Relaxed crystal structures

SrCd5Zn2 (Immm), relaxed in r2SCAN:
{"group": "Immm", "cell": {"a": 7.94, "b": 10.597, "c": 4.309}, "sites": [["Sr", "2a", 0, 0, 0], ["Cd", "2b", 0, 0.5, 0.5], ["Zn", "4h", 0, 0.2442, 0.5], ["Cd", "8n", 0.1909, 0.3528, 0]]}

CaHg5Zn2 (Immm), relaxed in r2SCAN:
{"group": "Immm", "cell": {"a": 7.97, "b": 11.269, "c": 4.026}, "sites": [["Ca", "2a", 0, 0, 0], ["Hg", "2b", 0, 0.5, 0.5], ["Zn", "4h", 0, 0.2614, 0.5], ["Hg", "8n", 0.2229, 0.3645, 0]]}

MgZn7 (P-6m2), relaxed in r2SCAN:
{"group": "P-6m2", "cell": {"a": 5.539, "c": 4.466}, "sites": [["Mg", "1a", 0, 0, 0], ["Zn", "3j", 0.4984, 0.5016, 0], ["Zn", "3k", 0.17, 0.83, 0.5], ["Zn", "1f", "2/3", "1/3", 0.5]]}

MgZn7 (P-6m2), relaxed in PBEsol:
{"group": "P-6m2", "cell": {"a": 5.516, "c": 4.457}, "sites": [["Mg", "1a", 0, 0, 0], ["Zn", "3j", 0.4984, 0.5016, 0], ["Zn", "3k", 0.1701, 0.8299, 0.5], ["Zn", "1f", "2/3", "1/3", 0.5]]}

MgCd5Zn2 (Amm2), relaxed in r2SCAN:
{"group": "Amm2", "cell": {"a": 4.686, "b": 6.122, "c": 10.913}, "sites": [["Zn", "2a", 0, 0, 0], ["Mg", "2a", 0, 0, 0.4879], ["Cd", "4d", 0, 0.2433, 0.2451], ["Zn", "2b", 0.5, 0, 0.3303], ["Cd", "2b", 0.5, 0, 0.8321], ["Cd", "4e", 0.5, 0.2514, 0.5731]]}

PtZn6Ge (Fm-3m), relaxed in PBEsol:
{"group": "Fm-3m", "cell": {"a": 7.705}, "sites": [["Pt", "4a", 0, 0, 0], ["Ge", "4b", 0.5, 0.5, 0.5], ["Zn", "24d", 0, 0.25, 0.25]]}

MgHg5Zn2 (Amm2), relaxed in r2SCAN:
{"group": "Amm2", "cell": {"a": 4.271, "b": 7.371, "c": 11.089}, "sites": [["Zn", "2a", 0, 0, 0], ["Mg", "2a", 0, 0, 0.4901], ["Hg", "4d", 0, 0.2185, 0.2132], ["Zn", "2b", 0.5, 0, 0.2924], ["Hg", "2b", 0.5, 0, 0.682], ["Hg", "4e", 0.5, 0.2859, 0.4483]]}

MgHg5Cd2 (Amm2), no spin, relaxed in r2SCAN:
{"group": "Amm2", "cell": {"a": 4.668, "b": 7.594, "c": 10.465}, "sites": [["Cd", "2a", 0, 0, 0], ["Mg", "2a", 0, 0, 0.5605], ["Hg", "4d", 0, 0.2183, 0.2721], ["Cd", "2b", 0.5, 0, 0.3525], ["Hg", "2b", 0.5, 0, 0.805], ["Hg", "4e", 0.5, 0.2626, 0.5689]]}

MgHg2Cd3Zn2 (Amm2), relaxed in r2SCAN:
{"group": "Amm2", "cell": {"a": 4.508, "b": 6.658, "c": 10.706}, "sites": [["Zn", "2a", 0, 0, 0], ["Mg", "2a", 0, 0, 0.5234], ["Cd", "4d", 0, 0.223, 0.2651], ["Zn", "2b", 0.5, 0, 0.353], ["Cd", "2b", 0.5, 0, 0.8249], ["Hg", "4e", 0.5, 0.2633, 0.5771]]}

BaCd5Zn2 (Immm), relaxed in r2SCAN:
{"group": "Immm", "cell": {"a": 7.898, "b": 10.653, "c": 4.516}, "sites": [["Ba", "2a", 0, 0, 0], ["Cd", "2b", 0, 0.5, 0.5], ["Zn", "4h", 0, 0.2492, 0.5], ["Cd", "8n", 0.1872, 0.3497, 0]]}
